Relaxed surfaces of Pt7Ga2Co3 (Immm)

Miller indices refer to the conventional cell with roughly a = 3.9 Å, b = 11.7 Å, c = 7.4 Å. A slab's termination, or an adsorbate's site, needn't be the most stable one. Unless it was free, the lattice is the bulk crystal's, which may come from another functional.

A (132) slab (12 Co, 8 Ga and 28 Pt atoms, net moment 29.8 μB), relaxed in RPBE:
48
Lattice="7.279 0 0 -1.7694 10.7937 0 0 0 21.0757" pbc="T T F"
Ga 4.23 3.571 7.077
Ga 1.326 7.186 7.061
Pt 0.014 0.013 7.189
Pt 4.707 0.906 7.194
Pt 6.766 2.761 7.163
Pt 1.738 4.466 7.183
Co -0.822 5.407 7.2
Pt 3.927 6.209 7.236
Pt -1.234 8.015 7.218
Co 3.514 9.04 7.243
Pt 0.912 9.821 7.212
Co 2.046 1.751 7.331
Co 6.3 1.281 9.332
Pt 0.591 5.844 9.349
Ga 2.358 10.281 9.347
Pt 1.065 3.063 9.447
Pt 5.728 4.026 9.399
Co 3.133 4.835 9.441
Ga 5.308 6.674 9.42
Pt 2.751 7.606 9.351
Co 0.208 8.471 9.363
Pt 1.582 0.297 9.543
Pt 3.696 2.152 9.489
Pt 4.947 9.318 9.501
Pt 1.643 8.929 11.533
Co 0.091 4.391 11.635
Pt 2.159 6.163 11.629
Pt -0.472 7.073 11.587
Pt 3.787 10.701 11.574
Co 3.016 0.755 11.713
Pt 0.473 1.62 11.725
Ga 5.196 2.551 11.655
Pt 2.633 3.382 11.727
Pt 4.775 5.199 11.677
Co 4.203 7.945 11.743
Ga -0.903 9.738 11.729
Co 1.178 7.475 13.745
Co 6.99 0.185 13.833
Pt 6.576 3.016 13.84
Pt 4.458 1.211 13.857
Co 4.047 3.819 13.876
Pt 1.486 4.76 13.892
Pt 3.737 6.465 13.913
Pt 5.796 8.32 13.881
Pt 3.21 9.212 13.887
Pt 0.543 10.199 13.864
Ga 1.898 2.039 14.015
Ga 6.274 5.655 13.999

A (132) slab with O added as an adsorbate (12 Co, 8 Ga, 1 O and 28 Pt atoms, net moment 29.9 μB), relaxed in RPBE with the first 24 atoms held:
49
Lattice="7.279 0 0 -1.7694 10.7937 0 0 0 21.0757" pbc="T T F"
Ga 4.23 3.571 5.827
Ga 1.326 7.186 5.811
Pt 0.014 0.013 5.939
Pt 4.707 0.906 5.944
Pt 6.766 2.761 5.913
Pt 1.738 4.466 5.933
Co -0.822 5.407 5.95
Pt 3.927 6.209 5.986
Pt -1.234 8.015 5.968
Co 3.514 9.04 5.993
Pt 0.912 9.821 5.962
Co 2.046 1.751 6.081
Co 6.3 1.281 8.082
Pt 5.728 4.026 8.149
Pt 0.591 5.844 8.099
Pt 2.751 7.606 8.101
Co 0.208 8.471 8.113
Ga 2.358 10.281 8.097
Pt 3.696 2.152 8.239
Pt 1.065 3.063 8.197
Co 3.133 4.835 8.191
Ga 5.308 6.674 8.17
Pt 1.582 0.297 8.293
Pt 4.947 9.318 8.251
Pt -0.478 7.065 10.329
Pt 1.639 8.924 10.276
Pt 3.778 10.702 10.338
Ga 5.162 2.542 10.418
Co 0.091 4.386 10.366
Pt 2.169 6.156 10.358
Co 3.011 0.768 10.483
Pt 0.458 1.614 10.46
Pt 2.616 3.37 10.527
Pt 4.778 5.159 10.462
Co 4.209 7.93 10.481
Ga -0.912 9.727 10.465
Co 1.169 7.483 12.493
Co 7.005 0.13 12.568
Pt 4.534 1.111 12.613
Pt 6.585 3.025 12.576
Pt 1.407 4.845 12.613
Pt 5.793 8.286 12.634
Pt 3.208 9.172 12.631
Pt 0.539 10.16 12.587
Co 4.022 3.845 12.731
Pt 3.699 6.475 12.662
Ga 6.218 5.65 12.767
Ga 1.685 1.953 12.886
O 3.334 2.465 13.786
